Relaxed structures from a DFT study of interstitial B at the basal ⟨a⟩ edge dislocation in Co (P63/mmc)

They can include metastable forms and reference structures, such as a clean host or a free molecule. Learned potentials proposed many of the starting structures, and made any amorphous part.

The defect in the perfect supercell (BCo256, net moment 421.2 μB), relaxed in RPBE with the first 20 atoms held:
257
Lattice="20.1267 0 0 10.0633 16.312 0 0 0 8.7151" pbc="T T T"
Co 11.321 2.039 0.726
Co 11.321 6.117 0.726
Co 21.384 14.273 0.726
Co 20.127 12.234 1.453
Co 22.643 12.234 1.453
Co 10.063 6.117 2.905
Co 12.579 6.117 2.905
Co 11.321 0 3.631
Co 11.321 4.078 3.631
Co 21.385 12.234 3.631
Co 11.321 2.039 5.084
Co 11.321 6.117 5.084
Co 21.384 14.273 5.084
Co 20.127 12.234 5.81
Co 22.643 12.234 5.81
Co 10.063 6.117 7.263
Co 12.579 6.117 7.263
Co 11.321 0 7.989
Co 11.321 4.078 7.989
Co 21.385 12.234 7.989
Co 21.384 2.135 0.628
Co 3.795 2.042 0.72
Co 6.301 2.04 0.727
Co 8.812 2.04 0.726
Co 13.831 2.04 0.725
Co 16.343 2.04 0.728
Co 18.849 2.044 0.72
Co 3.779 6.125 0.725
Co 6.293 6.118 0.726
Co 8.806 6.116 0.727
Co 13.836 6.116 0.727
Co 16.35 6.118 0.726
Co 18.866 6.125 0.726
Co 21.385 6.135 0.725
Co 6.289 10.193 0.726
Co 8.803 10.188 0.726
Co 11.322 10.187 0.728
Co 13.841 10.188 0.727
Co 16.355 10.193 0.726
Co 18.87 10.198 0.727
Co 21.386 10.198 0.728
Co 23.901 10.198 0.727
Co 11.322 14.243 0.718
Co 13.865 14.237 0.718
Co 28.906 14.237 0.717
Co 16.364 14.269 0.727
Co 18.874 14.272 0.726
Co 23.896 14.273 0.726
Co 26.407 14.269 0.727
Co 20.113 4.107 1.444
Co 22.654 4.107 1.444
Co 12.667 16.22 1.404
Co 30.101 16.218 1.404
Co 15.122 16.308 1.449
Co 27.646 16.308 1.45
Co 7.561 0 1.452
Co 10.066 0 1.453
Co 12.575 0 1.453
Co 15.08 0 1.452
Co 5.037 4.082 1.452
Co 7.551 4.079 1.453
Co 10.064 4.078 1.452
Co 12.576 4.078 1.452
Co 15.089 4.079 1.453
Co 17.604 4.082 1.451
Co 7.546 8.154 1.453
Co 10.062 8.153 1.452
Co 12.578 8.153 1.452
Co 15.094 8.154 1.453
Co 17.609 8.161 1.451
Co 20.125 8.163 1.451
Co 22.643 8.163 1.451
Co 25.159 8.161 1.452
Co 7.54 12.222 1.456
Co 10.059 12.216 1.451
Co 12.582 12.215 1.45
Co 15.101 12.222 1.455
Co 17.613 12.233 1.452
Co 25.155 12.233 1.452
B 1.257 1.02 2.178
Co 5.059 2.043 2.908
Co 7.562 2.039 2.906
Co 10.067 2.039 2.905
Co 12.576 2.039 2.905
Co 15.082 2.039 2.906
Co 17.584 2.043 2.909
Co 5.039 6.128 2.902
Co 7.551 6.118 2.906
Co 15.092 6.118 2.906
Co 17.604 6.129 2.902
Co 20.124 6.136 2.908
Co 22.646 6.136 2.907
Co 7.547 10.19 2.906
Co 10.063 10.188 2.907
Co 12.581 10.188 2.907
Co 15.097 10.19 2.907
Co 17.611 10.197 2.905
Co 20.128 10.198 2.906
Co 22.644 10.198 2.906
Co 25.16 10.197 2.905
Co 10.052 14.244 2.914
Co 12.592 14.244 2.914
Co 15.102 14.269 2.906
Co 17.617 14.272 2.905
Co 20.129 14.273 2.905
Co 22.642 14.273 2.905
Co 25.155 14.272 2.905
Co 27.669 14.269 2.906
Co 2.604 2.131 2.953
Co 20.039 2.131 2.954
Co 6.299 -0.001 3.63
Co 8.811 -0.001 3.632
Co 13.83 -0.001 3.632
Co 16.342 -0.001 3.631
Co 3.799 4.114 3.641
Co 6.298 4.082 3.631
Co 8.809 4.078 3.632
Co 13.831 4.079 3.632
Co 16.342 4.082 3.631
Co 18.841 4.114 3.64
Co 21.384 4.108 3.64
Co 6.29 8.158 3.632
Co 8.805 8.153 3.631
Co 11.32 8.153 3.63
Co 13.836 8.153 3.631
Co 16.35 8.158 3.632
Co 18.865 8.163 3.631
Co 21.384 8.164 3.63
Co 23.903 8.163 3.631
Co 8.8 12.226 3.632
Co 11.32 12.216 3.633
Co 13.84 12.226 3.632
Co 16.355 12.233 3.631
Co 18.869 12.235 3.631
Co 23.899 12.235 3.631
Co 26.413 12.233 3.632
Co 13.857 16.308 3.638
Co 28.911 16.309 3.639
Co 11.321 16.218 3.729
Co 3.796 2.042 5.094
Co 6.302 2.041 5.086
Co 8.812 2.039 5.085
Co 13.832 2.04 5.085
Co 16.342 2.041 5.086
Co 18.847 2.042 5.094
Co 21.385 2.043 5.098
Co 6.291 6.119 5.084
Co 8.806 6.116 5.084
Co 13.836 6.116 5.084
Co 16.352 6.119 5.085
Co 18.867 6.131 5.089
Co 21.385 6.128 5.088
Co 23.903 6.131 5.089
Co 6.29 10.195 5.084
Co 8.805 10.188 5.086
Co 11.322 10.188 5.088
Co 13.839 10.188 5.086
Co 16.354 10.195 5.084
Co 18.87 10.198 5.085
Co 21.386 10.2 5.085
Co 23.902 10.198 5.085
Co 11.322 14.236 5.114
Co 8.802 14.269 5.087
Co 13.842 14.269 5.087
Co 16.359 14.271 5.083
Co 18.872 14.273 5.084
Co 23.898 14.273 5.084
Co 26.412 14.271 5.083
Co 5.042 -0.001 5.805
Co 7.553 -0.001 5.809
Co 10.065 0 5.81
Co 12.576 0 5.81
Co 15.087 -0.001 5.809
Co 17.598 -0.001 5.806
Co 2.52 4.085 5.804
Co 5.038 4.083 5.813
Co 7.551 4.079 5.811
Co 10.064 4.078 5.811
Co 12.576 4.078 5.81
Co 15.089 4.079 5.81
Co 17.602 4.083 5.813
Co 20.12 4.085 5.804
Co 5.033 8.16 5.811
Co 7.547 8.154 5.81
Co 10.062 8.152 5.809
Co 12.579 8.152 5.809
Co 15.094 8.154 5.81
Co 17.608 8.16 5.811
Co 20.125 8.166 5.808
Co 22.642 8.166 5.808
Co 10.057 12.22 5.811
Co 12.585 12.221 5.811
Co 15.098 12.231 5.809
Co 17.612 12.234 5.81
Co 25.157 12.234 5.81
Co 27.67 12.231 5.809
Co 12.589 16.307 5.825
Co 30.178 16.307 5.826
Co 2.527 2.044 7.247
Co 20.116 2.044 7.247
Co 5.044 2.04 7.267
Co 7.555 2.04 7.264
Co 10.067 2.039 7.263
Co 12.578 2.039 7.263
Co 15.089 2.04 7.264
Co 17.6 2.04 7.268
Co 5.036 6.12 7.264
Co 7.549 6.117 7.263
Co 15.094 6.117 7.263
Co 17.608 6.12 7.264
Co 20.121 6.131 7.262
Co 22.649 6.131 7.262
Co 7.546 10.191 7.262
Co 10.064 10.185 7.265
Co 12.581 10.185 7.265
Co 15.098 10.191 7.263
Co 17.612 10.197 7.263
Co 20.127 10.199 7.264
Co 22.644 10.199 7.264
Co 25.159 10.197 7.263
Co 10.059 14.266 7.269
Co 12.585 14.266 7.269
Co 15.103 14.268 7.26
Co 17.616 14.272 7.263
Co 20.129 14.273 7.263
Co 22.642 14.273 7.262
Co 25.155 14.272 7.262
Co 27.668 14.268 7.26
Co 8.81 -0.001 7.988
Co 13.831 0 7.988
Co 3.777 4.082 7.985
Co 6.294 4.08 7.989
Co 8.807 4.078 7.989
Co 13.833 4.078 7.989
Co 16.347 4.08 7.99
Co 18.863 4.082 7.986
Co 21.384 4.115 7.959
Co 6.289 8.156 7.989
Co 8.804 8.153 7.988
Co 11.32 8.151 7.988
Co 13.836 8.153 7.988
Co 16.351 8.156 7.989
Co 18.866 8.163 7.987
Co 21.384 8.164 7.985
Co 23.901 8.162 7.987
Co 8.803 12.22 7.984
Co 11.32 12.223 7.985
Co 13.838 12.22 7.984
Co 16.354 12.232 7.988
Co 18.869 12.235 7.989
Co 23.9 12.235 7.989
Co 26.414 12.232 7.989
Co 11.32 16.307 7.974
Co 13.859 16.309 7.979
Co 16.364 16.31 7.987
Co 26.404 16.31 7.987
Co 28.91 16.309 7.98
